Relaxed point defects in SrRh2B2 (Fddd)

Each is one defect in a periodic cell, named by the atoms that it adds and removes. Nearby atoms may have rearranged, and its site needn't be the most stable one. Unless it was free, the lattice is the bulk crystal's, which may come from another functional.

One interstitial S atom (B32Rh32SSr16), relaxed in r2SCAN with the lattice free:
81
Lattice="6.024 9.4234 0 0.0072 18.8422 0 12.0445 9.4257 10.7592" pbc="T T T"
Rh 2.267 17.693 0.032
Rh 5.285 22.377 0.032
Rh 2.258 8.268 0.069
Rh 5.286 12.96 0.069
Sr 3.767 5.885 1.32
B 3.754 9.008 1.338
B 3.791 12.22 1.338
Sr 3.778 15.343 1.32
B 6.809 23.094 1.258
B 6.766 26.399 1.258
Sr 6.794 10.622 1.359
B 6.796 13.716 1.352
B 6.772 16.936 1.352
B 3.765 18.424 1.351
Sr 6.775 20.029 1.359
B 3.787 21.646 1.351
Rh 6.788 24.747 2.502
Rh 5.263 8.273 2.587
Rh 8.293 12.969 2.638
Rh 5.275 17.682 2.638
Rh 8.306 22.378 2.587
Rh 3.772 10.614 2.735
Rh 3.776 20.035 2.748
Rh 6.784 15.326 2.753
B 5.103 6.698 3.935
B 8.466 23.953 3.935
B 5.26 9.858 4.038
B 8.282 11.354 4.032
Sr 5.26 12.97 4.043
B 8.268 14.582 4.048
B 5.301 16.069 4.049
Sr 8.308 17.681 4.043
B 5.287 19.297 4.032
B 8.309 20.793 4.038
Sr 5.27 22.374 4.05
Sr 8.306 27.119 4.05
S 6.788 24.747 4.755
Rh 6.776 10.607 5.318
Rh 9.748 15.313 5.33
Rh 6.792 20.045 5.319
Rh 9.844 24.762 5.33
Rh 8.271 12.955 5.436
Rh 11.322 27.12 5.436
Rh 11.316 17.665 5.451
Rh 8.277 22.41 5.451
Sr 9.793 10.616 6.713
B 9.758 13.7 6.738
B 9.804 16.943 6.735
B 12.816 18.437 6.74
Sr 9.796 20.037 6.666
B 12.793 21.641 6.716
B 9.788 23.131 6.735
Sr 12.808 24.749 6.709
B 9.835 26.374 6.738
B 12.823 27.857 6.716
B 12.801 31.061 6.74
Sr 12.805 15.328 7.335
Rh 11.265 12.946 8.028
Rh 14.344 17.71 8.028
Rh 11.297 22.377 8
Rh 14.32 27.121 8
Rh 9.777 15.321 8.127
Rh 12.804 20.038 8.125
Rh 9.816 24.753 8.127
Rh 12.813 29.46 8.126
B 11.307 11.346 9.423
Sr 11.279 17.725 9.449
B 14.302 19.31 9.423
B 11.292 20.772 9.403
Sr 14.31 22.376 9.404
B 11.324 23.993 9.369
B 14.293 25.505 9.369
Sr 11.306 27.122 9.404
B 14.324 28.726 9.403
Sr 14.338 31.773 9.449
B 11.218 14.564 9.493
B 14.391 16.091 9.493
Rh 12.808 24.749 10.612
Rh 12.805 15.328 10.719
Rh 15.817 20.04 10.7
Rh 15.82 29.461 10.711
